Relaxed surfaces of TmSb (Fm-3m)

Miller indices refer to the conventional cell with roughly a = 6.1 Å. A slab's termination, or an adsorbate's site, needn't be the most stable one. Unless it was free, the lattice is the bulk crystal's, which may come from another functional.

A (100) slab with Cl added as an adsorbate (1 Cl, 6 Sb and 6 Tm atoms), relaxed in RPBE with the first 8 atoms held:
13
Lattice="4.3772 4.3772 0 -4.3772 4.3772 0 0 0 21.4902" pbc="T T F"
Sb -2.189 2.189 6.29
Sb 2.189 2.189 6.29
Tm 0 0 6.522
Tm 0 4.377 6.522
Sb 0 0 9.495
Tm -2.189 2.189 9.495
Tm 2.189 2.189 9.495
Sb 0 4.377 9.495
Tm 0 4.377 12.504
Sb -2.189 2.188 12.586
Sb 2.188 2.188 12.586
Tm 0 0 12.956
Cl 4.375 4.375 15.377

A (100) slab with Cl added as an adsorbate (1 Cl, 6 Sb and 6 Tm atoms), relaxed in RPBE with the first 8 atoms held:
13
Lattice="4.3772 4.3772 0 -4.3772 4.3772 0 0 0 21.4902" pbc="T T F"
Sb -2.189 2.189 6.29
Sb 2.189 2.189 6.29
Tm 0 0 6.522
Tm 0 4.377 6.522
Sb 0 0 9.495
Tm -2.189 2.189 9.495
Tm 2.189 2.189 9.495
Sb 0 4.377 9.495
Sb -1.772 6.566 12.529
Sb 1.774 6.566 12.529
Tm 0 0.343 12.624
Tm 0 4.034 12.624
Cl 0.002 2.189 14.682

A (100) slab (6 Sb and 6 Tm atoms), relaxed in RPBE with the first 8 atoms held:
12
Lattice="4.3772 4.3772 0 -4.3772 4.3772 0 0 0 21.4902" pbc="T T F"
Sb -2.189 2.189 6.29
Sb 2.189 2.189 6.29
Tm 0 0 6.522
Tm 0 4.377 6.522
Sb 0 0 9.495
Tm -2.189 2.189 9.495
Tm 2.189 2.189 9.495
Sb 0 4.377 9.495
Tm 0 0 12.47
Tm 0 4.377 12.469
Sb -2.189 2.189 12.705
Sb 2.189 2.189 12.705
